Relaxed structures from a DFT study of interstitial H in amorphous InGaZnO4

They can include metastable forms and reference structures, such as a clean host or a free molecule. Learned potentials proposed many of the starting structures, and made any amorphous part.

A periodic cell (Ga24HIn24O96Zn24, charge +1), relaxed in HSE06:
169
Lattice="12.747 0 0 0 12.747 0 0 0 12.747" pbc="T T T"
Ga 2.079 6.058 0.013
In 8.607 1.775 0.089
O 6.777 2.929 0.062
O 2.583 4.295 0.053
O 9.826 3.418 0.239
O 3.667 6.986 0.206
O 10.47 6.983 0.174
In 7.008 10.127 0.166
O 6.7 5.712 0.337
O 8.238 12.311 0.279
Zn 5.063 2.034 0.497
O 5.919 8.332 0.593
Ga 9.985 11.555 0.555
O 11.307 0.096 0.715
In 0.352 3.221 0.741
O 9.027 9.652 0.658
In 3.353 11.61 0.667
O 1.556 12.641 1.11
Zn 3.904 8.713 1.305
O 0.887 6.344 1.376
O 12.645 10.277 1.449
O 4.005 0.786 1.541
Zn 6.96 7.1 1.677
Zn 3.41 4.056 1.818
Zn 6.775 4.201 1.76
Zn 10.111 3.869 2.043
H 12.131 5.65 2.014
Ga 10.317 7.074 1.954
Zn 12.492 12.175 2.147
O 8.18 1.724 2.184
O 1.846 2.949 2.242
O 5.11 3.254 2.169
O 11.738 2.858 2.329
Ga 2.237 1.126 2.372
O 7.028 10.377 2.359
O 3.898 10.46 2.445
O 11.29 5.577 2.535
O 9.655 11.473 2.51
In 7.799 12.48 2.487
O 8.581 7.308 2.631
In 8.963 9.441 2.847
O 8.376 4.408 2.897
O 10.939 8.496 2.904
O 3.522 7.786 3.006
Ga 12.422 9.536 3.095
In 1.633 6.868 3.203
Zn 5.11 1.59 3.266
O 6.254 6.104 3.271
O 0.619 0.834 3.421
Ga 5.493 10.655 3.352
O 3.1 5.18 3.481
O 5.952 12.457 3.631
Ga 4.531 6.433 3.759
O 3.256 1.522 4.012
Ga 12.012 2.161 4.016
O 1.151 8.818 3.974
O 12.009 11.112 3.952
In 8.413 2.552 4.127
Ga 8.024 5.863 4.175
Zn 2.988 9.695 4.152
O 8.398 0.311 4.586
In 2.358 3.441 4.579
In 10.102 11.767 4.613
O 10.292 3.366 4.715
In 11.434 5.244 4.715
O 5.139 9.553 4.756
O 6.456 2.06 4.862
O 0.484 6.318 4.867
O 9.708 6.393 4.9
O 9.015 9.855 4.856
Zn 0.432 12.345 4.897
O 0.31 3.452 4.994
O 2.383 11.51 5.028
O 11.268 0.828 5.075
Ga 6.669 0.23 5.414
Ga 3.24 0.347 5.441
O 4.5 6.911 5.511
O 7.639 4.539 5.551
O 3.973 3.62 5.885
Zn 5.891 3.591 5.916
O 7.39 7.237 5.885
Ga 5.776 8.239 5.893
In 9.5 8.178 6.048
O 11.54 8.923 6.138
O 4.876 12.666 6.073
In 0.57 7.929 6.168
O 2.23 1.327 6.624
Zn 9.597 3.872 6.618
Zn 3.765 5.534 6.625
O 2.224 9.071 6.715
O 10.143 11.728 6.737
Zn 1.856 10.914 6.843
O 0.178 12.033 6.803
O 11.431 4.903 6.85
Ga 0.217 3.829 7
O 1.929 4.529 7.04
Ga 7.327 5.729 7.133
Zn 11.699 10.547 7.099
O 7.141 12.246 7.122
In 10.893 0.903 7.215
O 5.646 4.98 7.415
O 9.304 2.146 7.517
O 12.546 2.135 7.577
O 5.538 8.823 7.606
Ga 8.613 11.324 7.686
In 3.162 2.846 7.85
O 8.42 9.488 7.789
Ga 1.034 0.603 7.986
O 10.134 7.205 7.97
O 8.659 4.792 8.096
In 5.227 12.37 8.078
O 3.413 6.793 8.262
O 0.32 7.168 8.269
In 3.611 8.894 8.3
O 4.749 1.652 8.427
Ga 11.574 5.969 8.464
O 2.176 11.909 8.479
O 7.024 6.8 8.849
Zn 9.994 8.967 8.879
O 0.121 4.477 8.963
O 11.637 9.998 9.005
In 1.792 5.706 9.092
O 11.935 0.336 9.209
In 5.093 5.925 9.224
O 4.584 10.725 9.196
O 1.773 1.831 9.304
In 6.875 8.885 9.295
O 9.363 11.712 9.319
In 8.731 2.839 9.406
O 3.408 4.337 9.391
In 8.931 6.312 9.633
Zn 0.255 8.65 9.642
O 2.152 9.331 9.801
In 12.552 2.496 9.879
O 6.717 3.278 9.961
Ga 11.202 11.563 10.016
O 6.092 0.116 10.105
Ga 5.565 1.899 10.057
O 10.662 3.122 10.181
Ga 2.061 11.184 10.156
O 10.947 5.977 10.26
O 8.886 8.308 10.386
O 4.977 7.831 10.553
Zn 8.052 12.249 10.643
O 6.909 10.4 10.768
O 8.589 1.33 10.855
Ga 5.154 11.409 10.852
Zn 2.533 1.286 11.029
O 8.623 4.795 11.016
O 1.688 6.635 11.043
O 0.473 11.354 11.107
O 5.283 5.207 11.161
O 3.239 12.171 11.208
Zn 3.678 4.017 11.256
Zn 3.062 8.285 11.286
O 4.281 2.155 11.415
Ga 10.483 4.369 11.529
O 12.318 8.478 11.469
Ga 6.932 4.339 11.605
O 10.517 10.891 11.615
O 0.72 1.909 11.824
Zn 12.202 6.551 11.845
In 10.231 8.796 11.91
Ga 5.377 6.854 12.19
Zn 0.135 0.089 12.342
O 12.231 4.632 12.262
Zn 0.637 9.804 12.525
O 2.642 9.628 12.711
O 5.282 11.266 12.669

A periodic cell (Ga24HIn24O96Zn24, charge -1), relaxed in r2SCAN:
169
Lattice="12.747 0 0 0 12.747 0 0 0 12.747" pbc="T T T"
O 2.706 4.354 0.016
O 5.613 11.914 0.021
In 8.75 1.727 0.121
O 6.846 2.901 0.09
O 3.781 7.15 0.079
H 1.7 9.126 0.121
O 9.928 3.432 0.229
In 7.053 10.314 0.222
O 6.749 5.719 0.285
O 10.406 6.885 0.302
O 8.413 12.267 0.337
Zn 5.202 1.902 0.471
O 6.118 8.371 0.543
Ga 10.165 11.423 0.637
In 3.53 11.742 0.64
O 11.293 0.191 0.671
O 9.03 9.607 0.722
In 0.163 3.232 0.82
O 0.957 6.534 1.112
Zn 4.219 8.786 1.218
O 1.548 12.509 1.196
O 12.094 10.387 1.309
O 3.931 0.895 1.54
Zn 7.045 7.082 1.627
Zn 3.436 3.991 1.754
Zn 6.757 4.224 1.752
Zn 10.103 3.96 2.05
Ga 10.368 6.926 2.115
O 8.219 1.732 2.208
O 1.792 2.963 2.21
O 5.132 3.24 2.181
Zn 12.389 12.319 2.194
Ga 2.177 1.119 2.376
O 11.595 2.709 2.373
O 7.042 10.384 2.422
O 3.942 10.486 2.36
In 7.835 12.487 2.499
O 9.682 11.449 2.582
O 11.26 5.45 2.65
O 8.576 7.263 2.723
O 8.342 4.422 2.893
O 3.514 7.828 2.856
In 8.965 9.396 2.881
In 1.552 6.92 3.04
O 10.937 8.433 2.996
Ga 12.328 9.602 2.99
O 6.195 6.1 3.178
Zn 5.089 1.598 3.266
O 3.03 5.214 3.351
Ga 5.489 10.688 3.373
O 0.583 0.87 3.464
O 5.926 12.486 3.628
Ga 4.472 6.459 3.652
O 1.14 8.912 3.7
O 12.023 11.153 3.928
O 3.223 1.512 4
Zn 2.958 9.694 4.006
Ga 11.908 2.173 4.105
In 8.367 2.601 4.146
Ga 7.98 5.912 4.162
In 2.297 3.472 4.467
O 8.376 0.296 4.627
In 11.437 5.276 4.708
O 5.055 9.55 4.716
In 10.088 11.746 4.672
O 10.271 3.319 4.796
O 0.54 6.368 4.821
O 6.408 2.033 4.88
O 8.994 9.84 4.899
Zn 0.432 12.35 4.927
O 0.274 3.466 5.014
O 9.661 6.353 5.019
O 2.367 11.491 5.007
O 11.272 0.784 5.159
Ga 6.646 0.212 5.448
Ga 3.226 0.335 5.432
O 4.414 6.915 5.424
O 7.55 4.517 5.46
O 3.897 3.639 5.795
Zn 5.81 3.594 5.837
O 7.314 7.219 5.775
Ga 5.698 8.226 5.859
In 9.488 8.166 6.09
O 11.564 8.918 6.122
O 4.848 12.613 6.085
In 0.578 7.879 6.228
O 2.213 1.325 6.612
Zn 3.712 5.553 6.567
Zn 9.679 3.798 6.655
O 2.217 9.042 6.751
Zn 1.874 10.882 6.842
O 10.145 11.662 6.794
O 0.189 12.004 6.834
O 11.46 4.914 6.865
Ga 0.225 3.819 7.021
Ga 7.31 5.67 7.032
O 1.92 4.561 7.071
Zn 11.729 10.501 7.144
O 7.109 12.19 7.145
In 10.888 0.842 7.308
O 5.598 4.936 7.334
O 9.284 2.079 7.548
O 12.542 2.122 7.598
O 5.511 8.86 7.559
Ga 8.589 11.29 7.727
In 3.177 2.854 7.816
O 8.417 9.446 7.819
Ga 1.052 0.609 7.987
O 8.643 4.71 8.014
O 10.156 7.203 7.986
In 5.157 12.277 8.119
O 3.434 6.775 8.231
O 0.316 7.142 8.297
O 4.724 1.613 8.394
In 3.607 8.863 8.401
Ga 11.579 5.939 8.517
O 2.219 11.925 8.464
O 7.071 6.749 8.645
Zn 9.981 8.938 8.941
O 0.128 4.462 8.998
O 11.625 9.96 9.038
In 1.82 5.699 9.119
O 11.914 0.303 9.244
In 5.143 5.887 9.169
O 1.772 1.839 9.316
In 6.845 8.838 9.311
O 4.51 10.655 9.278
In 8.7 2.808 9.43
O 3.441 4.309 9.379
O 9.327 11.68 9.371
In 8.892 6.243 9.556
Zn 0.211 8.56 9.711
O 2.056 9.363 9.829
In 12.563 2.498 9.93
O 6.663 3.231 9.943
Ga 5.553 1.806 10.036
O 6.022 0.016 10.067
Ga 11.178 11.526 10.062
O 10.653 3.079 10.191
Ga 2.056 11.223 10.158
O 10.867 5.938 10.26
O 5.28 7.776 10.382
O 8.794 8.234 10.38
Zn 7.952 12.23 10.656
O 6.879 10.395 10.833
O 8.54 1.292 10.879
O 8.598 4.71 10.955
O 1.79 6.729 10.972
Ga 5.079 11.24 11.024
Zn 2.529 1.366 11.065
O 5.313 5.214 11.135
O 0.436 11.365 11.112
Zn 3.766 3.988 11.232
O 3.161 12.269 11.23
O 4.321 2.132 11.43
Ga 10.509 4.415 11.483
O 12.153 8.342 11.467
Ga 6.92 4.291 11.603
Zn 2.739 8.579 11.554
O 10.549 10.772 11.64
O 0.731 1.924 11.889
In 10.099 8.652 11.951
Ga 5.491 6.943 12.072
O 12.287 4.619 12.191
O 3.987 9.96 12.191
Zn 12.274 6.569 12.349
Zn 0.192 0.091 12.383
Zn 0.28 9.836 12.467
Ga 2.259 6.113 12.644

A periodic cell (Ga24HIn24O96Zn24, charge -1), relaxed in HSE06:
169
Lattice="12.747 0 0 0 12.747 0 0 0 12.747" pbc="T T T"
O 2.75 4.377 0.014
O 3.781 7.163 0.046
O 5.619 11.887 0.003
In 8.713 1.737 0.125
O 6.835 2.916 0.084
H 1.692 9.105 0.129
O 9.894 3.427 0.232
In 7.053 10.312 0.217
O 6.732 5.725 0.281
O 10.403 6.917 0.323
O 8.416 12.285 0.355
Zn 5.173 1.939 0.473
O 6.118 8.377 0.543
Ga 10.163 11.442 0.632
In 3.548 11.745 0.632
O 11.312 0.185 0.676
O 9.024 9.623 0.715
In 0.154 3.202 0.815
O 0.977 6.532 1.124
Zn 4.217 8.783 1.207
O 1.572 12.509 1.193
O 12.097 10.389 1.309
O 3.946 0.88 1.552
Zn 7.03 7.077 1.635
Zn 6.749 4.227 1.747
Zn 3.417 4.003 1.772
Zn 10.103 3.968 2.045
Ga 10.349 6.939 2.132
O 8.188 1.731 2.211
O 1.787 2.95 2.186
O 5.12 3.239 2.173
Zn 12.403 12.308 2.19
Ga 2.186 1.118 2.373
O 11.6 2.718 2.373
O 7.052 10.394 2.417
O 3.965 10.486 2.352
In 7.846 12.486 2.505
O 9.684 11.452 2.584
O 11.232 5.464 2.668
O 8.562 7.281 2.73
O 3.512 7.808 2.846
O 8.33 4.424 2.899
In 8.966 9.41 2.875
In 1.551 6.927 3.047
O 10.925 8.449 2.991
Ga 12.32 9.605 2.982
O 6.185 6.103 3.19
Zn 5.092 1.597 3.27
O 3.019 5.207 3.38
Ga 5.505 10.683 3.375
O 0.589 0.869 3.457
O 1.147 8.923 3.644
O 5.941 12.478 3.637
Ga 4.464 6.459 3.666
O 12.02 11.15 3.93
O 3.221 1.522 4.006
Zn 2.947 9.718 3.963
Ga 11.919 2.175 4.098
In 8.367 2.604 4.133
Ga 7.973 5.914 4.169
In 2.308 3.467 4.489
O 8.384 0.297 4.621
In 11.426 5.281 4.712
O 5.073 9.543 4.712
In 10.092 11.749 4.667
O 10.262 3.319 4.792
O 0.514 6.401 4.818
O 6.425 2.037 4.88
O 9.017 9.836 4.891
Zn 0.432 12.349 4.918
O 0.288 3.463 5.007
O 9.657 6.362 5.016
O 2.38 11.502 5.009
O 11.273 0.79 5.15
Ga 6.656 0.217 5.442
Ga 3.235 0.344 5.438
O 4.412 6.914 5.433
O 7.55 4.525 5.468
O 3.901 3.631 5.816
O 7.313 7.22 5.783
Zn 5.818 3.594 5.851
Ga 5.698 8.223 5.865
In 9.499 8.166 6.081
O 11.568 8.909 6.146
O 4.856 12.633 6.093
In 0.562 7.86 6.267
O 2.221 1.321 6.621
Zn 3.721 5.55 6.587
Zn 9.673 3.795 6.657
O 2.183 9.036 6.782
Zn 1.875 10.886 6.833
O 10.141 11.675 6.785
O 0.188 12.003 6.822
O 11.467 4.906 6.857
Ga 0.228 3.812 7.019
Ga 7.318 5.676 7.038
O 1.919 4.55 7.069
Zn 11.719 10.509 7.147
O 7.113 12.187 7.135
In 10.894 0.844 7.292
O 5.604 4.954 7.346
O 9.308 2.082 7.571
O 12.543 2.115 7.589
O 5.504 8.839 7.571
Ga 8.592 11.288 7.719
In 3.171 2.848 7.827
O 8.42 9.448 7.817
Ga 1.048 0.6 7.982
O 8.643 4.711 8.018
O 10.158 7.189 7.978
In 5.174 12.288 8.117
O 3.426 6.779 8.253
O 0.311 7.123 8.309
O 4.713 1.61 8.408
In 3.601 8.867 8.395
Ga 11.577 5.921 8.517
O 2.191 11.915 8.469
O 7.088 6.751 8.653
Zn 9.984 8.918 8.931
O 0.131 4.447 8.992
O 11.619 9.957 9.038
In 1.817 5.686 9.126
O 11.906 0.295 9.229
In 5.149 5.917 9.162
O 1.759 1.835 9.309
In 6.862 8.827 9.308
O 4.499 10.673 9.256
In 8.714 2.796 9.443
O 3.434 4.312 9.369
O 9.321 11.682 9.362
In 8.901 6.234 9.556
Zn 0.212 8.556 9.72
O 2.065 9.358 9.831
In 12.559 2.482 9.913
O 6.684 3.207 9.947
Ga 5.557 1.801 10.038
O 6.023 0.013 10.06
Ga 11.164 11.522 10.05
O 10.661 3.058 10.209
O 10.863 5.907 10.249
Ga 2.059 11.219 10.161
O 5.308 7.779 10.381
O 8.815 8.223 10.382
Zn 7.947 12.234 10.644
O 6.876 10.381 10.825
O 8.539 1.293 10.891
O 8.602 4.711 10.953
O 1.771 6.706 10.972
Ga 5.078 11.222 11.012
Zn 2.53 1.363 11.05
O 5.338 5.223 11.105
O 0.443 11.362 11.11
Zn 3.791 4.004 11.22
O 3.159 12.269 11.228
O 4.32 2.14 11.42
Ga 10.508 4.397 11.489
O 12.137 8.338 11.47
Ga 6.926 4.293 11.591
Zn 2.731 8.577 11.555
O 10.547 10.782 11.638
O 0.722 1.925 11.878
In 10.095 8.665 11.957
Ga 5.499 6.949 12.066
O 12.26 4.616 12.236
O 3.973 9.97 12.183
Zn 0.204 0.085 12.382
Zn 12.264 6.571 12.387
Zn 0.267 9.838 12.459
Ga 2.262 6.116 12.642

A periodic cell (Ga24HIn24O96Zn24, charge -1), relaxed in r2SCAN:
169
Lattice="12.747 0 0 0 12.747 0 0 0 12.747" pbc="T T T"
O 6.776 2.918 0.045
In 8.647 1.803 0.103
O 2.492 4.418 0.054
Zn 0.812 9.198 0.148
O 9.829 3.491 0.225
In 7.045 10.155 0.156
O 6.802 5.717 0.313
O 10.397 7.01 0.253
O 8.25 12.314 0.273
O 3.876 6.83 0.428
Zn 5.071 2.017 0.484
O 5.986 8.356 0.585
Ga 9.997 11.536 0.556
In 3.355 11.561 0.646
O 11.323 0.068 0.728
O 9.055 9.668 0.675
In 0.378 3.39 0.864
O 0.995 7.248 0.869
O 1.564 12.588 1.098
Zn 3.93 8.634 1.338
O 4.033 0.744 1.51
O 12.692 10.219 1.476
Zn 6.962 7.108 1.69
Zn 3.433 4.13 1.762
Zn 6.769 4.205 1.751
Zn 10.148 3.965 2.025
O 5.107 3.247 2.13
Ga 10.309 6.99 2.064
Zn 12.517 12.134 2.142
O 8.155 1.735 2.182
O 1.951 2.889 2.229
H 0.889 5.144 2.222
O 11.693 2.774 2.324
Ga 2.264 1.068 2.353
O 3.877 10.409 2.422
O 7.017 10.386 2.359
O 9.654 11.481 2.523
In 7.789 12.485 2.489
O 11.151 5.514 2.629
O 8.54 7.31 2.708
O 8.329 4.413 2.903
O 10.897 8.489 2.948
In 8.947 9.437 2.862
In 1.439 6.699 3.014
O 3.365 7.762 3.029
Ga 12.392 9.508 3.136
Zn 5.121 1.588 3.239
O 6.202 6.135 3.249
Ga 5.46 10.651 3.336
O 0.637 0.813 3.411
O 3.177 5.124 3.47
O 5.928 12.447 3.633
Ga 4.468 6.455 3.737
O 3.289 1.456 3.992
Ga 11.998 2.149 4.02
O 1.083 8.711 3.966
O 12.007 11.113 3.951
In 8.396 2.59 4.131
Zn 2.943 9.55 4.143
Ga 7.993 5.892 4.17
In 2.358 3.402 4.473
O 8.386 0.317 4.594
In 10.096 11.768 4.625
In 11.396 5.262 4.676
O 5.11 9.518 4.715
O 6.422 2.043 4.848
O 10.278 3.337 4.776
O 0.489 6.252 4.901
O 8.969 9.875 4.881
Zn 0.433 12.345 4.897
O 0.325 3.417 4.991
O 9.644 6.376 5.013
O 2.372 11.466 4.989
O 11.292 0.809 5.096
Ga 6.657 0.219 5.419
Ga 3.231 0.3 5.426
O 7.569 4.533 5.513
O 4.472 6.92 5.503
O 3.933 3.587 5.86
Zn 5.845 3.587 5.872
O 7.355 7.239 5.873
Ga 5.759 8.233 5.87
In 0.558 7.91 6.108
In 9.478 8.195 6.083
O 11.529 8.943 6.109
O 4.866 12.611 6.071
O 2.219 1.31 6.595
Zn 9.637 3.881 6.632
Zn 3.741 5.522 6.573
O 2.243 9.067 6.614
O 10.15 11.723 6.745
Zn 1.855 10.902 6.82
O 0.192 12.011 6.806
O 11.439 4.928 6.866
Ga 0.227 3.859 6.951
O 1.936 4.575 7.065
Ga 7.301 5.711 7.094
Zn 11.704 10.534 7.113
O 7.141 12.259 7.139
In 10.888 0.921 7.242
O 5.617 4.951 7.387
O 9.28 2.155 7.526
O 12.566 2.176 7.564
O 5.545 8.882 7.564
Ga 8.621 11.342 7.711
In 3.146 2.844 7.824
O 8.416 9.498 7.81
Ga 1.028 0.612 7.974
O 10.15 7.248 8.001
O 8.647 4.801 8.056
In 5.203 12.359 8.088
O 3.469 6.814 8.22
In 3.599 8.919 8.219
O 0.331 7.194 8.27
O 4.744 1.656 8.397
O 2.254 11.935 8.425
Ga 11.589 5.983 8.504
O 7.001 6.8 8.811
Zn 9.989 9.01 8.925
O 0.139 4.51 8.997
In 1.825 5.737 9.048
O 11.662 9.988 9.016
O 11.929 0.378 9.143
In 5.094 5.877 9.218
O 4.636 10.683 9.225
O 1.788 1.816 9.312
In 6.838 8.902 9.307
O 9.409 11.733 9.323
In 8.724 2.874 9.421
O 3.428 4.319 9.39
In 8.916 6.33 9.607
Zn 0.268 8.625 9.683
O 2.14 9.396 9.735
In 12.585 2.532 9.9
O 6.673 3.303 9.934
Ga 5.521 1.924 10.045
Ga 11.325 11.575 10.049
O 6.079 0.151 10.109
Ga 2.011 11.238 10.119
O 10.678 3.128 10.192
O 10.906 5.994 10.28
O 8.846 8.322 10.405
O 5.083 7.867 10.576
Zn 8.098 12.254 10.649
O 6.949 10.461 10.765
O 8.586 1.345 10.862
O 8.609 4.753 10.948
O 2.097 6.752 10.897
Ga 5.17 11.436 10.861
O 0.4 11.538 10.953
Zn 2.494 1.3 11.085
Zn 3.227 8.416 11.135
O 5.267 5.208 11.185
O 3.223 12.168 11.2
Zn 3.614 4.051 11.278
O 4.244 2.187 11.422
Ga 10.516 4.434 11.5
O 12.335 8.427 11.486
Ga 6.929 4.334 11.597
O 10.5 10.893 11.597
O 0.738 1.969 11.884
In 10.248 8.794 11.91
Ga 5.454 6.852 12.205
O 12.262 4.694 12.256
Zn 12.209 6.61 12.284
Zn 0.151 0.114 12.354
Ga 2.213 6.244 12.656
O 2.763 9.549 12.667
O 5.305 11.294 12.674

A periodic cell (Ga24HIn24O96Zn24, charge -1), relaxed in HSE06:
169
Lattice="12.747 0 0 0 12.747 0 0 0 12.747" pbc="T T T"
O 6.773 2.915 0.03
In 8.632 1.809 0.1
O 2.503 4.418 0.054
O 9.815 3.485 0.226
Zn 0.813 9.178 0.159
In 7.03 10.147 0.152
O 6.784 5.707 0.308
O 10.392 7.038 0.264
O 8.25 12.329 0.278
O 3.866 6.847 0.388
Zn 5.057 2.016 0.479
Ga 9.985 11.545 0.545
O 5.993 8.347 0.579
In 3.36 11.555 0.644
O 11.334 0.042 0.734
O 9.04 9.685 0.661
In 0.382 3.356 0.837
O 0.991 7.233 0.867
O 1.583 12.595 1.086
Zn 3.932 8.627 1.333
O 4.039 0.73 1.522
O 0.002 10.21 1.512
Zn 6.773 4.182 1.729
Zn 6.965 7.09 1.686
Zn 3.417 4.133 1.784
Zn 10.164 3.97 2.018
O 5.1 3.239 2.111
Ga 10.305 7 2.072
Zn 12.537 12.116 2.135
O 8.142 1.728 2.175
O 1.938 2.886 2.214
Ga 2.272 1.073 2.346
O 11.712 2.779 2.315
H 0.931 5.167 2.267
O 3.895 10.405 2.421
O 7.019 10.392 2.352
O 9.647 11.48 2.52
In 7.795 12.482 2.485
O 11.138 5.525 2.642
O 8.541 7.327 2.699
O 8.316 4.41 2.903
O 10.896 8.507 2.931
In 8.947 9.445 2.852
In 1.438 6.709 3.04
O 3.363 7.743 3.024
Zn 5.121 1.589 3.24
Ga 12.395 9.505 3.155
O 6.205 6.163 3.27
Ga 5.473 10.649 3.341
O 0.649 0.803 3.401
O 3.202 5.106 3.506
O 5.945 12.443 3.636
Ga 4.47 6.456 3.758
O 3.285 1.472 3.997
Ga 12.033 2.144 4.001
O 1.089 8.708 3.98
O 11.999 11.109 3.959
In 8.404 2.585 4.109
Zn 2.943 9.562 4.113
Ga 7.984 5.885 4.166
In 2.375 3.405 4.499
O 8.394 0.322 4.581
In 10.096 11.774 4.615
In 11.373 5.274 4.681
O 5.121 9.52 4.719
O 6.443 2.054 4.842
O 10.259 3.353 4.771
O 0.454 6.273 4.915
O 8.989 9.873 4.866
Zn 0.436 12.34 4.888
O 0.347 3.405 4.986
O 9.628 6.391 5.002
O 2.388 11.477 4.994
O 11.29 0.824 5.074
Ga 6.668 0.231 5.409
Ga 3.24 0.313 5.431
O 7.558 4.557 5.523
O 4.47 6.927 5.517
O 3.941 3.578 5.89
Zn 5.854 3.592 5.882
O 7.353 7.26 5.905
Ga 5.754 8.239 5.888
In 0.546 7.909 6.133
In 9.476 8.199 6.074
O 11.524 8.937 6.128
O 4.878 12.643 6.073
O 2.228 1.306 6.606
Zn 9.623 3.882 6.634
Zn 3.751 5.521 6.595
O 2.207 9.067 6.667
O 10.144 11.742 6.731
Zn 1.855 10.913 6.815
O 0.187 12.014 6.789
Ga 0.228 3.858 6.944
O 11.438 4.918 6.86
O 1.935 4.564 7.063
Ga 7.302 5.724 7.103
Zn 11.691 10.547 7.11
O 7.148 12.262 7.126
In 10.895 0.93 7.216
O 5.62 4.974 7.405
O 9.302 2.159 7.544
O 12.566 2.174 7.552
O 5.531 8.871 7.588
Ga 8.626 11.348 7.704
In 3.141 2.839 7.837
O 8.418 9.508 7.807
Ga 1.019 0.607 7.97
O 10.145 7.234 7.992
O 8.64 4.804 8.06
In 5.227 12.375 8.079
O 3.456 6.818 8.237
In 3.59 8.919 8.233
O 0.323 7.181 8.28
O 4.729 1.648 8.419
O 2.216 11.93 8.433
Ga 11.586 5.971 8.501
O 7.009 6.805 8.833
Zn 9.993 8.993 8.91
O 0.14 4.501 8.987
In 1.818 5.728 9.05
O 11.657 9.987 9.01
O 11.92 0.375 9.119
In 5.089 5.906 9.218
O 4.615 10.721 9.198
O 1.775 1.818 9.305
In 6.858 8.893 9.3
O 9.403 11.732 9.316
In 8.739 2.863 9.43
O 3.42 4.325 9.383
In 8.923 6.321 9.607
Zn 0.267 8.624 9.691
O 2.147 9.395 9.751
In 12.58 2.522 9.876
O 6.693 3.275 9.935
Ga 11.322 11.573 10.037
O 6.086 0.145 10.11
Ga 5.526 1.917 10.052
Ga 2.006 11.236 10.122
O 10.687 3.113 10.205
O 10.901 5.968 10.27
O 8.868 8.312 10.4
O 5.077 7.861 10.574
Zn 8.099 12.258 10.643
O 6.934 10.437 10.756
Ga 5.166 11.428 10.842
O 8.597 1.347 10.869
O 8.612 4.751 10.946
O 2.073 6.734 10.899
O 0.39 11.551 10.936
Zn 2.494 1.295 11.068
Zn 3.214 8.393 11.15
O 5.284 5.209 11.161
O 3.215 12.164 11.201
Zn 3.627 4.06 11.271
O 4.243 2.189 11.417
Ga 10.52 4.421 11.502
O 12.319 8.431 11.492
Ga 6.933 4.327 11.581
O 10.496 10.897 11.591
O 0.728 1.967 11.867
In 10.24 8.806 11.91
Ga 5.456 6.85 12.195
O 12.247 4.692 12.289
Zn 12.195 6.615 12.315
Zn 0.153 0.109 12.353
Ga 2.204 6.232 12.658
O 2.763 9.552 12.674
O 5.297 11.279 12.653
